Relaxed structures: Hg0.375Mg0.625Se/CdS0.75Te0.25 on InP(001)

Each layer is strained to the substrate's lattice, and an alloy is one quasirandom cell.

A superlattice of the two layers (Cd24Hg9Mg15S18Se24Te6), relaxed in r2SCAN:
96
Lattice="8.3226 0 0 0 8.3226 0 0 0 37.2398" pbc="T T T"
Mg 8.319 4.154 0.629
Hg 0.041 8.261 0.731
Mg 4.134 0.196 0.849
Mg 4.166 3.998 0.811
Se 2.041 4.238 2.201
Se 6.284 4.232 2.205
Se 6.203 8.277 2.307
Se 2.127 8.282 2.371
Hg 6.279 2.126 3.824
Hg 2.048 2.161 3.848
Mg 6.228 6.218 3.831
Mg 2.094 6.201 3.854
Se 4.167 6.156 5.349
Se 8.317 6.228 5.308
Se 4.17 2.148 5.461
Se 8.317 2.092 5.493
Mg 4.163 4.191 6.975
Hg 0.002 8.258 7.025
Hg 4.162 8.292 6.954
Hg 8.32 4.225 7.074
Se 2.181 4.163 8.58
Se 6.139 4.163 8.58
Se 2.099 8.308 8.654
Se 6.226 8.308 8.654
Mg 2.102 2.098 10.09
Mg 6.221 2.1 10.087
Mg 2.109 6.212 10.093
Mg 6.215 6.21 10.089
Se 8.32 2.159 11.548
Se 8.321 6.106 11.514
Se 4.164 2.104 11.622
Se 4.165 6.229 11.603
Mg 4.159 4.178 13.132
Mg 4.18 8.32 13.062
Hg 8.293 8.28 13.054
Mg 0.003 4.147 13.159
Se 2.088 4.254 14.63
Se 6.235 4.265 14.623
Se 2.149 8.222 14.587
Se 6.168 8.24 14.653
Hg 2.134 2.045 16.115
Hg 6.203 2.104 16.163
Mg 2.087 6.269 16.223
Mg 6.235 6.242 16.258
Se 0.024 2.034 17.728
Se 0.014 6.305 17.708
Se 4.146 6.304 17.738
Se 4.147 2.053 17.845
Cd 0.118 4.16 19.229
Cd 4.037 4.213 19.329
Cd 8.293 0.023 19.421
Cd 4.195 8.302 19.499
S 2.052 0.035 20.892
S 2.04 4.13 20.885
S 6.277 0.047 20.983
Te 6.278 4.137 20.959
Cd 1.956 6.238 22.283
Cd 2.074 2.083 22.424
Cd 6.417 6.388 22.562
Cd 6.243 1.962 22.702
S 0.092 2.066 24.047
S 4.069 2.067 24.035
Te 4.089 6.257 24.048
S 0.121 6.259 24.06
Cd 0.162 0.003 25.546
Cd 0.142 4.16 25.527
Cd 4.006 0.151 25.698
Cd 4.024 4.012 25.681
S 2.038 0.021 27.26
Te 6.283 0.019 27.259
S 2.041 4.149 27.262
Te 6.284 4.153 27.274
Cd 2.064 2.072 28.743
Cd 2.076 6.261 28.721
Cd 6.246 2.08 29.115
Cd 6.231 6.253 29.095
S 0.11 2.042 30.373
S 4.048 2.037 30.372
S 0.105 6.289 30.383
S 4.043 6.291 30.383
Cd 0.18 4.152 31.753
Cd 3.965 4.16 31.768
Cd 0.042 0.024 31.911
Cd 4.11 0.008 31.944
Te 6.243 4.119 33.346
S 6.255 0.06 33.358
S 2.063 4.11 33.442
S 2.058 0.042 33.457
Cd 1.984 6.23 34.831
Cd 6.357 6.392 34.913
Cd 2.07 2.079 34.999
Cd 6.233 1.951 35.086
S 0.015 2.094 36.526
S 0.026 6.174 36.466
Te 4.143 6.283 36.55
S 4.132 2.075 36.56
